Relaxed point defects in SeMg3S2 (P-3m1)

Each is one defect in a periodic cell, named by the atoms that it adds and removes. Nearby atoms may have rearranged, and its site needn't be the most stable one. Unless it was free, the lattice is the bulk crystal's, which may come from another functional.

S in place of one Mg atom (Mg26S19Se9, charge -3, atomic moments summing to 0.6 μB), relaxed in r2SCAN:
54
Lattice="-11.2316 0 0 -5.6158 -9.7269 0 -5.6158 3.2423 9.1711" pbc="T T T"
Se -9.348 -3.222 0.005
Se -1.889 -3.223 0.006
Mg -13.07 -7.533 1.535
Mg -9.394 -7.535 1.537
Mg -15.024 -4.334 1.598
Mg -11.234 -4.29 1.602
Mg -7.446 -4.333 1.598
Mg -5.618 -1.052 1.618
Mg -13.077 -0.949 1.593
Mg -9.393 -0.948 1.593
S -16.842 -8.124 2.773
S -11.233 -8.59 3.038
S -13.107 -5.375 3.089
S -9.363 -5.373 3.087
S -14.98 -2.165 3.066
S -11.234 -2.153 3.076
S -7.486 -2.164 3.067
S -8.771 0.919 3.106
S -2.458 0.92 3.109
S -5.621 -5.055 3.171
Mg -18.501 -6.697 4.218
Mg -15.199 -6.698 4.214
Mg -11.236 -0.004 4.536
Mg -11.234 -6.499 4.563
Mg -13.144 -3.241 4.556
Mg -9.323 -3.24 4.555
Mg -5.619 -3.168 4.625
Mg -7.349 -0.051 4.685
Mg -3.888 -0.05 4.682
S -11.234 -4.295 6.036
S -16.848 -7.52 6.092
S -13.104 -7.54 6.065
S -9.362 -7.539 6.064
S -14.958 -4.276 6.087
S -7.511 -4.276 6.087
S -13.089 -1.062 6.057
S -9.381 -1.063 6.057
S -16.849 -1.086 6.154
Mg -16.85 -5.379 7.479
Mg -13.12 1.118 7.512
Mg -9.347 1.118 7.512
Mg -13.089 -5.381 7.573
Mg -9.38 -5.381 7.574
Mg -14.874 -2.2 7.613
Mg -11.234 -2.2 7.621
Mg -7.592 -2.2 7.613
Mg -5.618 1.158 7.563
Se -18.685 -6.485 9.097
Se -15.015 -6.484 9.096
Se -16.848 -3.201 9.146
Se -11.234 0.035 9.113
Se -5.619 3.196 9.064
Se -13.106 -3.233 9.17
Se -9.361 -3.232 9.168

Se in place of one Mg atom (Mg26S18Se10, charge +2), loosely relaxed in r2SCAN:
54
Lattice="-11.2316 0 0 -5.6158 -9.7269 0 -5.6158 3.2423 9.1711" pbc="T T T"
Se -5.616 -3.282 0.022
Se -7.5 -0.001 0.012
Se -3.733 -0.002 0.012
Se -16.848 -9.67 0.101
Se -15.028 -6.538 0.103
Se -7.435 -6.539 0.104
Se -5.616 -7.574 1.464
Mg -11.231 -4.333 1.628
Mg -5.616 -1.097 1.603
Mg -13.045 -7.592 1.655
Mg -9.419 -7.592 1.655
Mg -14.957 -4.282 1.658
Mg -7.507 -4.282 1.657
Mg -13.149 -1.133 1.653
Mg -9.315 -1.133 1.653
S -16.848 -5.412 3.107
S -13.099 -5.412 3.11
S -9.365 -5.412 3.11
S -14.977 -2.175 3.113
S -11.232 -2.167 3.108
S -7.486 -2.175 3.113
S -13.114 1.071 3.097
S -9.351 1.071 3.096
S -5.616 1.063 3.111
Mg -18.725 -6.495 4.597
Mg -14.971 -6.495 4.597
Mg -11.232 -6.479 4.599
Mg -13.084 -3.26 4.596
Mg -9.379 -3.26 4.595
Mg -5.616 -3.236 4.589
Mg -11.232 -0.012 4.6
Mg -7.477 -0.017 4.583
Mg -3.756 -0.017 4.583
S -5.616 -1.086 6.006
S -16.847 -7.575 6.074
S -14.975 -4.313 6.086
S -11.231 -4.334 6.148
S -7.489 -4.313 6.086
S -13.117 -1.097 6.091
S -9.346 -1.097 6.092
S -7.473 2.138 6.091
S -3.759 2.138 6.091
Mg -13.157 -5.447 7.502
Mg -9.307 -5.447 7.502
Mg -15.069 -2.115 7.451
Mg -11.232 -2.111 7.5
Mg -7.395 -2.116 7.452
Mg -5.616 0.96 7.456
Mg -16.848 -5.43 7.573
Mg -13.081 1.08 7.579
Mg -9.383 1.079 7.579
Se -16.847 -3.232 9.136
Se -18.708 -0.019 9.146
Se -14.988 -0.02 9.144

Se in place of one Mg atom (Mg26S18Se10, charge -2), loosely relaxed in r2SCAN:
54
Lattice="-11.2316 0 0 -5.6158 -9.7269 0 -5.6158 3.2423 9.1711" pbc="T T T"
Se -14.935 -6.491 0.011
Se -11.235 -6.503 0.028
Se -7.523 -6.484 0.001
Se -5.611 -3.236 0.029
Mg -13.143 -7.583 1.633
Mg -9.318 -7.577 1.627
Mg -14.953 -4.285 1.613
Mg -11.23 -4.328 1.567
Mg -7.506 -4.287 1.611
Mg -5.616 -1.101 1.552
Mg -16.848 -7.632 1.722
Mg -13.059 -1.063 1.661
Mg -9.402 -1.062 1.661
S -11.231 -2.33 2.927
S -14.9 -8.597 3.048
S -7.567 -8.596 3.046
S -7.456 -2.16 3.047
S -3.777 -2.157 3.044
S -11.233 -8.613 3.053
S -13.124 -5.393 3.099
S -9.338 -5.395 3.096
S -5.615 -5.391 3.063
Mg -7.429 0.094 4.47
Mg -3.813 0.104 4.458
Mg -18.684 -6.51 4.587
Mg -15.008 -6.511 4.587
Mg -11.231 -6.413 4.581
Mg -5.614 -3.222 4.582
Mg -13.05 -3.123 4.583
Mg -9.41 -3.127 4.579
Se -11.264 -0.888 5.838
S -13.652 -1.042 6.015
S -8.852 -1.043 6.023
S -13.07 -7.513 6.057
S -9.393 -7.511 6.052
S -16.845 -7.339 6.147
S -14.964 -4.306 6.052
S -11.226 -4.349 6.08
S -7.496 -4.304 6.053
S -5.622 -1.065 6.061
Mg -13.026 1.036 7.43
Mg -9.428 1.046 7.437
Mg -13.124 -5.415 7.531
Mg -9.335 -5.418 7.53
Mg -5.613 1.09 7.549
Mg -16.847 -5.377 7.559
Mg -18.641 -2.178 7.601
Mg -15.062 -2.184 7.61
Mg -11.221 -2.33 7.801
Se -14.964 0.03 9.149
Se -7.492 0.029 9.149
Se -11.231 -6.448 9.163
Se -13.118 3.229 9.162
Se -9.344 3.234 9.163

Se in place of one Mg atom (Mg26S18Se10, charge -4), relaxed in r2SCAN:
54
Lattice="-11.2316 0 0 -5.6158 -9.7269 0 -5.6158 3.2423 9.1711" pbc="T T T"
Se -11.232 -6.501 0.038
Se -13.117 -3.238 0.033
Se -9.347 -3.236 0.033
Mg -13.145 -7.615 1.615
Mg -9.321 -7.616 1.614
Mg -15.034 -4.346 1.61
Mg -11.231 -4.328 1.605
Mg -7.431 -4.344 1.61
Mg -5.617 -1.077 1.646
Mg -13.087 -0.971 1.618
Mg -9.382 -0.965 1.619
Se -16.842 -7.729 2.394
S -11.231 -8.62 3.052
S -13.112 -5.409 3.111
S -9.353 -5.408 3.111
S -14.968 -2.189 3.067
S -11.231 -2.163 3.09
S -7.494 -2.189 3.07
S -5.618 -4.885 3.225
S -8.791 0.778 3.265
S -2.438 0.78 3.262
Mg -15.244 -6.705 4.072
Mg -7.215 -6.706 4.067
Mg -11.23 0.215 4.216
Mg -11.232 -6.541 4.579
Mg -13.15 -3.23 4.578
Mg -9.314 -3.23 4.578
Mg -16.849 -3.112 4.704
Mg -15.15 -0.102 4.755
Mg -7.311 -0.105 4.758
S -16.847 -7.535 6.025
S -11.233 -4.32 6.037
S -14.957 -4.283 6.111
S -7.508 -4.283 6.112
S -13.088 -1.096 6.089
S -9.376 -1.097 6.091
S -7.462 2.155 6.103
S -3.77 2.156 6.104
S -16.847 -1.111 6.227
Mg -16.849 -5.393 7.471
Mg -13.109 1.086 7.473
Mg -9.355 1.085 7.472
Mg -13.085 -5.396 7.581
Mg -9.38 -5.395 7.581
Mg -14.885 -2.216 7.627
Mg -11.232 -2.196 7.604
Mg -7.577 -2.216 7.625
Mg -5.616 1.153 7.594
Se -13.141 -3.225 9.139
Se -9.321 -3.223 9.137
Se -11.232 0.042 9.105
Se -13.07 3.214 9.104
Se -9.397 3.215 9.102
Se -5.618 3.169 9.074

Se in place of one Mg atom (Mg26S18Se10, charge +1, atomic moments summing to 0.7 μB), relaxed in r2SCAN:
54
Lattice="-11.2316 0 0 -5.6158 -9.7269 0 -5.6158 3.2423 9.1711" pbc="T T T"
Se -5.614 -3.286 0.015
Se -7.489 -0.017 0.009
Se -3.746 -0.009 0.005
Se -16.842 -9.646 0.105
Se -15.001 -6.561 0.136
Se -5.573 -7.58 1.418
Mg -9.389 -7.569 1.613
Mg -11.236 -4.33 1.621
Mg -7.517 -4.323 1.614
Mg -5.615 -1.102 1.611
Mg -13.055 -7.629 1.703
Mg -14.962 -4.29 1.665
Mg -13.145 -1.107 1.659
Mg -9.305 -1.098 1.692
S -16.848 -5.41 3.092
S -13.092 -5.41 3.125
S -9.378 -5.407 3.103
S -14.977 -2.176 3.105
S -11.232 -2.162 3.117
S -7.467 -2.214 3.108
S -13.134 1.073 3.092
S -5.576 1.066 3.108
S -9.192 0.976 3.245
Mg -14.969 -6.526 4.581
Mg -11.232 -6.484 4.602
Mg -7.483 -6.501 4.568
Mg -16.845 -3.269 4.569
Mg -13.095 -3.254 4.601
Mg -9.373 -3.256 4.595
Mg -14.957 -0.001 4.565
Mg -11.21 0.011 4.572
Mg -7.435 -0.041 4.617
S -15.002 -4.339 6.044
S -5.599 -1.098 6.021
S -11.227 -4.327 6.144
S -7.493 -4.329 6.08
S -13.117 -1.065 6.051
S -9.347 -1.135 6.141
S -11.231 2.145 6.074
S -7.443 2.158 6.14
S -3.757 2.153 6.088
Mg -13.172 -5.393 7.526
Mg -9.304 -5.448 7.505
Mg -15.054 -2.13 7.493
Mg -11.29 -2.13 7.522
Mg -7.407 -2.118 7.459
Mg -5.614 0.973 7.465
Mg -16.848 -5.42 7.567
Mg -13.091 1.068 7.572
Mg -9.375 1.074 7.57
Se -16.928 -3.232 9.141
Se -13.268 -3.174 9.084
Se -18.714 -0.005 9.163
Se -15.026 0.052 9.156

Se in place of one Mg atom (Mg26S18Se10, charge -1, atomic moments summing to 0.7 μB), relaxed in r2SCAN:
54
Lattice="-11.2316 0 0 -5.6158 -9.7269 0 -5.6158 3.2423 9.1711" pbc="T T T"
Se -5.615 -9.697 0.009
Se -11.233 -6.506 0.032
Se -13.089 -3.213 0.022
Se -9.374 -3.211 0.022
Mg -5.615 -1.105 1.532
Mg -13.14 -7.569 1.623
Mg -9.322 -7.567 1.619
Mg -14.975 -4.299 1.592
Mg -11.232 -4.333 1.622
Mg -7.487 -4.299 1.591
Mg -16.847 -7.625 1.714
Mg -13.07 -1.04 1.679
Mg -9.394 -1.04 1.681
S -14.892 -8.588 3.045
S -11.233 -8.61 3.048
S -7.572 -8.587 3.044
S -7.443 -2.17 3.035
S -3.789 -2.169 3.034
S -13.121 -5.392 3.098
S -9.342 -5.392 3.096
S -5.616 -5.39 3.059
S -11.232 -2.277 3.068
Mg -7.413 0.107 4.457
Mg -3.823 0.113 4.45
Mg -18.676 -6.53 4.585
Mg -15.019 -6.531 4.586
Mg -11.231 -6.419 4.578
Mg -13.157 -3.236 4.558
Mg -9.305 -3.233 4.56
Mg -5.615 -3.226 4.583
Se -11.25 -0.857 5.69
S -13.616 -1.02 6.001
S -8.865 -1.023 6.004
S -13.064 -7.506 6.064
S -9.399 -7.504 6.063
S -14.981 -4.325 6.061
S -11.23 -4.312 6.068
S -7.481 -4.325 6.062
S -5.616 -1.064 6.068
S -16.849 -7.43 6.156
Mg -13.112 -5.407 7.542
Mg -9.35 -5.408 7.542
Mg -13.134 1.122 7.508
Mg -9.329 1.119 7.505
Mg -16.848 -5.407 7.567
Mg -18.633 -2.18 7.61
Mg -15.064 -2.183 7.615
Mg -5.615 1.091 7.557
Mg -11.224 -2.338 7.734
Se -11.23 -0.01 9.082
Se -14.961 -6.484 9.168
Se -20.557 -3.238 9.162
Se -13.135 -3.234 9.156
Se -13.119 3.242 9.17

Mg in place of one S atom (Mg28S17Se9, charge +2), loosely relaxed in r2SCAN:
54
Lattice="-11.2316 0 0 -5.6158 -9.7269 0 -5.6158 3.2423 9.1711" pbc="T T T"
Se -11.231 -6.379 0.119
Se -13.017 -3.303 0.127
Se -9.45 -3.306 0.128
Mg -16.848 -7.569 1.57
Mg -13.122 -7.549 1.606
Mg -9.341 -7.547 1.608
Mg -14.968 -4.353 1.614
Mg -7.496 -4.353 1.614
Mg -13.08 -1.079 1.614
Mg -9.382 -1.079 1.612
Mg -5.616 -1.082 1.557
Mg -11.233 -4.326 1.793
S -7.472 -2.157 3.017
S -3.76 -2.156 3.014
S -5.616 1.066 3.019
S -13.111 -5.413 3.137
S -9.352 -5.414 3.138
S -5.616 -5.404 3.056
S -11.233 -2.158 3.138
S -13.107 1.081 3.069
S -9.356 1.081 3.067
Mg -14.956 -6.478 4.543
Mg -7.506 -6.479 4.545
Mg -5.615 -3.214 4.517
Mg -11.231 -0.024 4.532
Mg -7.456 -0.018 4.52
Mg -3.776 -0.019 4.521
Mg -11.231 -6.509 4.563
Mg -13.125 -3.232 4.562
Mg -9.34 -3.233 4.56
S -14.998 -4.303 6.031
S -7.464 -4.304 6.033
S -13.137 -1.073 6.032
S -9.327 -1.072 6.031
S -7.474 2.134 6.04
S -3.757 2.131 6.043
S -11.231 -4.322 6.05
S -5.617 -1.086 6.082
Mg -11.235 2.152 7.103
Mg -13.073 -5.389 7.509
Mg -9.39 -5.39 7.511
Mg -14.975 -2.165 7.547
Mg -11.233 -2.188 7.504
Mg -7.489 -2.163 7.55
Mg -16.847 -4.899 7.623
Mg -13.551 0.821 7.628
Mg -8.916 0.826 7.624
Mg -5.617 1.075 7.557
Se -15.035 -6.519 8.947
Se -11.234 0.082 8.922
Se -18.664 -6.519 8.954
Se -13.108 -3.24 9.143
Se -9.356 -3.239 9.143
Se -5.617 3.227 9.158

Mg in place of one S atom (Mg28S17Se9, charge +4), relaxed in r2SCAN:
54
Lattice="-11.2316 0 0 -5.6158 -9.7269 0 -5.6158 3.2423 9.1711" pbc="T T T"
Se -11.232 -6.387 0.093
Se -13.011 -3.306 0.107
Se -9.444 -3.301 0.101
Mg -16.848 -7.571 1.559
Mg -13.115 -7.512 1.609
Mg -9.348 -7.518 1.605
Mg -14.943 -4.36 1.604
Mg -7.52 -4.36 1.603
Mg -13.058 -1.099 1.606
Mg -9.408 -1.101 1.609
Mg -11.23 -4.327 1.69
Mg -5.607 -1.088 1.811
S -11.237 -8.639 3.022
S -14.966 -2.17 3.045
S -7.495 -2.164 3.027
S -16.847 -5.449 3.116
S -13.067 -5.378 3.062
S -9.4 -5.379 3.059
S -11.233 -2.211 3.068
S -13.079 1.094 3.109
S -9.382 1.092 3.101
Mg -14.802 -6.385 4.392
Mg -7.666 -6.384 4.39
Mg -11.233 -0.2 4.389
Mg -11.238 -6.493 4.535
Mg -13.118 -3.233 4.546
Mg -9.351 -3.234 4.54
Mg -5.618 -3.222 4.528
Mg -7.464 -0.014 4.518
Mg -3.77 -0.012 4.523
S -13.123 -7.554 6.006
S -9.362 -7.55 5.995
S -14.994 -4.357 6.015
S -11.24 -4.314 5.997
S -7.484 -4.342 5.996
S -13.082 -1.038 6.021
S -9.383 -1.047 6.013
S -5.619 -1.082 6.068
Mg -13.028 -5.361 7.487
Mg -9.448 -5.356 7.474
Mg -16.866 -4.822 7.54
Mg -14.972 -2.167 7.55
Mg -11.233 -2.246 7.488
Mg -7.492 -2.171 7.548
Mg -13.648 0.814 7.534
Mg -8.809 0.78 7.535
Mg -5.615 1.083 7.551
Mg -11.206 2.123 8.074
Se -18.73 -6.483 8.936
Se -14.945 -6.483 9.007
Se -11.22 -0.056 9.023
Se -13.117 -3.243 9.139
Se -9.343 -3.249 9.139
Se -5.611 3.225 9.146

Mg in place of one S atom (Mg28S17Se9, charge -2, atomic moments summing to 0.6 μB), relaxed in r2SCAN:
54
Lattice="-11.2316 0 0 -5.6158 -9.7269 0 -5.6158 3.2423 9.1711" pbc="T T T"
Se -13.104 -9.714 0.011
Se -9.358 -9.713 0.013
Se -5.617 -9.719 0.004
Se -14.983 -6.501 0.002
Se -11.234 -6.465 0.022
Se -7.479 -6.502 0.003
Se -13.088 -3.245 0.002
Se -9.376 -3.244 0.005
Se -5.616 -3.308 0.08
Mg -13.125 -7.613 1.607
Mg -9.342 -7.61 1.608
Mg -14.996 -4.324 1.601
Mg -11.232 -4.327 1.616
Mg -7.469 -4.322 1.602
Mg -5.617 -1.092 1.568
Mg -13.129 -1.045 1.597
Mg -9.334 -1.042 1.596
Mg -16.846 -7.559 1.674
S -5.616 -5.32 3.004
S -13.098 -5.403 3.09
S -9.366 -5.404 3.093
S -14.983 -2.152 3.086
S -11.231 -2.188 3.076
S -7.483 -2.152 3.086
S -9.338 1.046 3.06
S -1.893 1.046 3.059
S -5.617 1.073 3.086
Mg -11.232 -6.516 4.612
Mg -14.985 -6.386 4.565
Mg -7.477 -6.39 4.568
Mg -5.617 -3.25 4.578
Mg -13.112 -3.245 4.592
Mg -9.351 -3.246 4.593
Mg -11.234 -0.108 4.613
Mg -14.948 0.008 4.59
Mg -7.519 0.01 4.592
Mg -16.843 -7.574 6.077
S -13.046 -7.567 6.069
S -9.418 -7.571 6.073
S -11.233 -4.338 6.079
S -14.938 -4.21 6.083
S -7.526 -4.211 6.086
S -13.145 -1.194 6.064
S -9.32 -1.195 6.062
S -5.615 -1.07 6.07
Mg -13.134 -5.421 7.548
Mg -9.331 -5.422 7.55
Mg -16.849 -5.301 7.52
Mg -5.617 1.11 7.532
Mg -14.966 -2.161 7.557
Mg -7.498 -2.161 7.555
Mg -11.233 -2.148 7.558
Mg -13.096 0.986 7.588
Mg -9.368 0.981 7.594

Mg in place of one S atom (Mg28S17Se9, charge -4), loosely relaxed in r2SCAN:
54
Lattice="-11.2316 0 0 -5.6158 -9.7269 0 -5.6158 3.2423 9.1711" pbc="T T T"
Se -5.621 -9.707 0.014
Se -7.457 -6.501 0.007
Se -3.774 -6.494 0.001
Se -9.374 -3.248 0.014
Se -9.325 -9.694 0.056
Se -5.616 -3.288 0.062
Se -7.52 0.023 0.069
Mg -5.612 -1.079 1.538
Mg -13.124 -7.608 1.6
Mg -9.334 -7.61 1.606
Mg -15.015 -4.326 1.607
Mg -11.234 -4.329 1.611
Mg -7.449 -4.322 1.599
Mg -13.136 -1.043 1.603
Mg -9.33 -1.042 1.601
Mg -16.843 -7.573 1.733
S -5.618 -5.334 3.023
S -9.284 1.037 3.006
S -1.934 1.03 3.019
S -13.095 -5.396 3.08
S -9.368 -5.412 3.096
S -11.23 -2.167 3.098
S -7.466 -2.158 3.085
S -3.766 -2.155 3.086
S -5.613 1.068 3.075
Mg -18.688 -6.462 4.645
Mg -11.212 -6.498 4.593
Mg -16.851 -3.293 4.59
Mg -13.109 -3.225 4.598
Mg -9.354 -3.221 4.598
Mg -14.938 0.015 4.598
Mg -11.228 0.003 4.647
Mg -7.527 0.023 4.588
Mg -14.997 -6.484 4.655
S -12.953 -7.538 6.033
S -14.902 -4.21 6.045
S -11.226 -4.312 6.089
S -7.57 -4.209 6.055
S -13.19 -1.194 6.099
S -9.27 -1.196 6.093
S -5.619 -1.094 6.065
Mg -11.24 2.145 6.08
S -3.904 2.128 6.105
Mg -16.849 -5.418 7.48
Mg -13.148 -5.424 7.535
Mg -11.232 -2.1 7.544
Mg -13.105 1.069 7.503
Mg -9.385 1.055 7.504
Mg -5.642 1.098 7.549
Mg -9.31 -5.44 7.551
Mg -14.967 -2.185 7.552
Mg -7.494 -2.184 7.553
Se -16.847 -3.247 9.162
Se -18.712 0.006 9.168

Mg in place of one S atom (Mg28S17Se9, charge +3, atomic moments summing to 0.3 μB), loosely relaxed in r2SCAN:
54
Lattice="-11.2316 0 0 -5.6158 -9.7269 0 -5.6158 3.2423 9.1711" pbc="T T T"
Se -11.232 -6.374 0.111
Se -13.023 -3.298 0.114
Se -9.444 -3.3 0.115
Mg -16.847 -7.572 1.571
Mg -13.118 -7.539 1.605
Mg -9.346 -7.538 1.605
Mg -14.955 -4.359 1.615
Mg -7.51 -4.358 1.615
Mg -13.074 -1.086 1.611
Mg -9.389 -1.086 1.61
Mg -5.616 -1.08 1.635
Mg -11.233 -4.321 1.74
S -11.232 -8.652 3.023
S -7.478 -2.163 3.016
S -3.755 -2.162 3.014
S -16.848 -5.431 3.095
S -13.084 -5.396 3.098
S -9.38 -5.397 3.099
S -11.232 -2.19 3.101
S -13.087 1.091 3.104
S -9.376 1.091 3.103
Mg -14.854 -6.42 4.471
Mg -7.61 -6.421 4.472
Mg -13.121 -3.238 4.55
Mg -9.343 -3.238 4.55
Mg -5.616 -3.21 4.515
Mg -11.232 -0.142 4.466
Mg -7.453 -0.021 4.517
Mg -3.78 -0.022 4.517
Mg -11.231 -6.507 4.554
S -13.103 -7.581 6.029
S -9.359 -7.582 6.031
S -14.992 -4.323 6.018
S -11.231 -4.327 6.029
S -7.47 -4.325 6.021
S -13.119 -1.079 6.016
S -9.345 -1.077 6.015
S -5.616 -1.087 6.078
Mg -13.053 -5.38 7.503
Mg -9.411 -5.38 7.505
Mg -11.232 -2.219 7.494
Mg -16.845 -4.823 7.575
Mg -14.97 -2.164 7.553
Mg -7.494 -2.162 7.554
Mg -13.589 0.788 7.576
Mg -8.877 0.792 7.574
Mg -5.617 1.077 7.56
Mg -11.235 2.181 7.575
Se -11.234 0.053 8.934
Se -18.682 -6.499 8.978
Se -15.015 -6.499 8.972
Se -13.109 -3.239 9.144
Se -9.354 -3.238 9.145
Se -5.617 3.226 9.157

Mg in place of one S atom (Mg28S17Se9, charge +1, atomic moments summing to 0.3 μB), loosely relaxed in r2SCAN:
54
Lattice="-11.2316 0 0 -5.6158 -9.7269 0 -5.6158 3.2423 9.1711" pbc="T T T"
Se -11.232 -6.4 0.09
Se -13.036 -3.294 0.094
Se -9.428 -3.294 0.094
Mg -5.616 -1.097 1.542
Mg -16.846 -7.575 1.595
Mg -13.113 -7.576 1.604
Mg -9.351 -7.575 1.605
Mg -15.002 -4.348 1.605
Mg -7.462 -4.347 1.605
Mg -13.098 -1.064 1.595
Mg -9.364 -1.064 1.595
Mg -11.232 -4.323 1.758
S -7.484 -2.14 3.03
S -3.749 -2.14 3.03
S -5.616 1.065 3.03
S -16.847 -5.397 3.075
S -13.115 -5.412 3.124
S -9.35 -5.411 3.123
S -11.232 -2.151 3.129
S -13.102 1.082 3.088
S -9.363 1.081 3.088
Mg -5.615 -3.191 4.516
Mg -7.477 -0.015 4.54
Mg -3.756 -0.017 4.541
Mg -11.232 -6.519 4.572
Mg -14.991 -6.423 4.562
Mg -7.478 -6.423 4.554
Mg -13.106 -3.231 4.558
Mg -9.358 -3.228 4.559
Mg -11.237 -0.015 4.628
S -14.954 -4.231 6.021
S -7.506 -4.233 6.021
S -11.23 -4.351 6.059
S -13.132 -1.13 6.054
S -9.336 -1.12 6.056
S -5.617 -1.065 6.076
S -7.507 2.125 6.051
S -3.726 2.125 6.05
Mg -11.243 2.268 6.825
Mg -13.096 -5.403 7.512
Mg -9.366 -5.404 7.512
Mg -16.844 -4.902 7.528
Mg -11.233 -2.206 7.537
Mg -14.967 -2.158 7.552
Mg -7.497 -2.157 7.552
Mg -13.4 0.795 7.633
Mg -9.064 0.804 7.638
Mg -5.616 1.081 7.551
Se -18.643 -6.536 8.948
Se -15.05 -6.537 8.95
Se -11.23 -0.03 9.113
Se -20.576 -3.271 9.16
Se -13.119 -3.271 9.161
Se -5.615 3.222 9.157

Mg in place of one S atom (Mg28S17Se9, charge -1, atomic moments summing to 0.3 μB), relaxed in r2SCAN:
54
Lattice="-11.2316 0 0 -5.6158 -9.7269 0 -5.6158 3.2423 9.1711" pbc="T T T"
Se -14.977 -6.496 -0.001
Se -11.231 -6.457 0.021
Se -7.488 -6.5 0.001
Se -13.083 -3.258 0.022
Se -9.381 -3.26 0.021
Se -5.621 -3.285 0.049
Se -7.496 0.006 0.018
Mg -16.844 -7.573 1.631
Mg -13.111 -7.604 1.608
Mg -9.348 -7.609 1.606
Mg -14.992 -4.325 1.606
Mg -11.231 -4.326 1.625
Mg -7.472 -4.329 1.605
Mg -5.619 -1.084 1.59
Mg -13.126 -1.044 1.598
Mg -9.343 -1.048 1.597
S -5.612 -5.359 3.044
S -13.094 -5.392 3.076
S -9.369 -5.393 3.077
S -14.978 -2.151 3.089
S -11.233 -2.184 3.078
S -7.484 -2.156 3.091
S -13.113 1.066 3.072
S -9.335 1.061 3.054
S -5.61 1.078 3.091
Mg -14.931 -6.397 4.488
Mg -7.535 -6.373 4.503
Mg -11.215 -0.127 4.544
Mg -11.232 -6.514 4.612
Mg -13.115 -3.236 4.604
Mg -9.353 -3.24 4.601
Mg -5.615 -3.232 4.578
Mg -14.948 0.015 4.594
Mg -7.51 0.014 4.587
Mg -16.847 -7.571 6.088
S -13.071 -7.568 6.065
S -9.394 -7.567 6.076
S -14.957 -4.265 6.067
S -11.234 -4.334 6.072
S -7.514 -4.255 6.072
S -9.334 -1.152 6.075
S -13.125 -1.141 6.078
S -5.614 -1.072 6.071
Mg -13.131 -5.425 7.543
Mg -14.963 -2.169 7.539
Mg -7.496 -2.166 7.543
Mg -5.617 1.102 7.528
Mg -9.34 -5.423 7.551
Mg -16.868 -5.269 7.601
Mg -11.233 -2.171 7.561
Mg -13.158 0.99 7.665
Mg -9.305 0.959 7.654
Se -11.238 -6.48 9.165
Se -9.37 3.241 9.166

Mg in place of one S atom (Mg28S17Se9, charge -3, atomic moments summing to 0.3 μB), loosely relaxed in r2SCAN:
54
Lattice="-11.2316 0 0 -5.6158 -9.7269 0 -5.6158 3.2423 9.1711" pbc="T T T"
Se -16.84 -9.718 0.004
Se -13.112 -9.707 0.025
Se -11.235 -6.476 0.001
Se -7.464 -6.495 0.008
Se -3.763 -6.501 0.009
Se -9.374 -3.24 0.015
Se -9.316 -9.692 0.069
Se -5.617 -3.306 0.086
Mg -5.612 -1.077 1.547
Mg -13.132 -7.62 1.608
Mg -9.348 -7.602 1.603
Mg -14.997 -4.325 1.603
Mg -11.233 -4.328 1.612
Mg -7.464 -4.32 1.602
Mg -13.124 -1.05 1.602
Mg -9.322 -1.035 1.596
Mg -16.854 -7.574 1.712
S -5.615 -5.318 2.998
S -9.321 1.036 3.041
S -1.949 1.027 3.007
S -13.096 -5.407 3.081
S -9.368 -5.405 3.097
S -11.235 -2.18 3.092
S -7.475 -2.154 3.083
S -3.763 -2.156 3.08
S -5.622 1.074 3.085
Mg -11.222 -6.509 4.607
Mg -15.006 -6.391 4.616
Mg -7.448 -6.449 4.561
Mg -16.844 -3.272 4.581
Mg -13.103 -3.229 4.584
Mg -9.346 -3.231 4.603
Mg -14.947 0.006 4.587
Mg -11.28 -0.037 4.633
Mg -7.531 0.014 4.587
S -14.894 -4.2 6.049
Mg -16.848 -7.577 6.076
S -13.025 -7.548 6.053
S -11.228 -4.327 6.086
S -7.535 -4.225 6.065
S -13.194 -1.208 6.1
S -9.304 -1.18 6.081
S -5.624 -1.08 6.064
S -3.821 2.138 6.091
Mg -16.799 -5.374 7.5
Mg -7.505 -2.177 7.547
Mg -13.08 0.978 7.54
Mg -5.625 1.104 7.537
Mg -13.138 -5.418 7.553
Mg -9.313 -5.423 7.551
Mg -14.977 -2.178 7.565
Mg -11.233 -2.123 7.553
Mg -9.394 1.045 7.591
Se -18.707 -0.001 9.166

Mg in place of one Se atom (Mg28S18Se8, charge +4), loosely relaxed in r2SCAN:
54
Lattice="-11.2316 0 0 -5.6158 -9.7269 0 -5.6158 3.2423 9.1711" pbc="T T T"
Se -5.641 -3.307 -0.001
Se -9.651 -2.47 0.114
Mg -15.11 -9.502 0.452
Mg -9.407 -7.559 1.586
Mg -12.971 -7.535 1.566
Mg -11.326 -4.303 1.609
Mg -5.567 -1.11 1.609
Mg -15.021 -4.277 1.657
Mg -7.438 -4.326 1.665
Mg -5.827 -7.341 1.764
Mg -13.301 -1.218 1.751
Mg -9.402 -1.55 2.442
S -9.497 0.848 2.855
S -13.212 -5.49 3.035
S -16.82 -5.391 3.124
S -9.384 -5.308 3.053
S -15.045 -2.176 3.144
S -5.618 1.082 3.087
S -1.894 1.072 3.057
S -11.477 -2.239 3.223
S -7.347 -2.23 3.174
Mg -11.292 -6.497 4.498
Mg -14.999 -6.467 4.589
Mg -7.48 -6.502 4.55
Mg -13.216 -3.281 4.613
Mg -16.807 -3.237 4.592
Mg -7.428 -0.027 4.597
Mg -3.768 0.021 4.578
Mg -9.365 -3.349 4.693
Mg -11.36 -0.015 4.651
S -16.822 -7.587 6.003
S -13.14 -7.578 6.045
S -15.011 -4.307 6.022
S -7.375 -4.273 5.999
S -9.388 -1.161 6.022
S -9.42 -7.481 6.083
S -11.342 -4.372 6.054
S -5.586 -1.09 6.066
S -13.213 -1.016 6.154
Mg -9.242 -5.247 6.993
Mg -13.265 -5.301 7.415
Mg -5.781 0.946 7.372
Mg -16.737 -5.355 7.495
Mg -15.003 -2.198 7.49
Mg -11.308 -2.156 7.52
Mg -7.468 -2.154 7.497
Mg -9.421 1.064 7.536
Mg -13.093 1.135 7.561
Se -14.778 -6.49 9.149
Se -18.383 -6.425 9.068
Se -9.569 -3.731 9.081
Se -16.82 -3.129 9.132
Se -13.172 -3.187 9.159
Se -7.583 -0.054 9.15
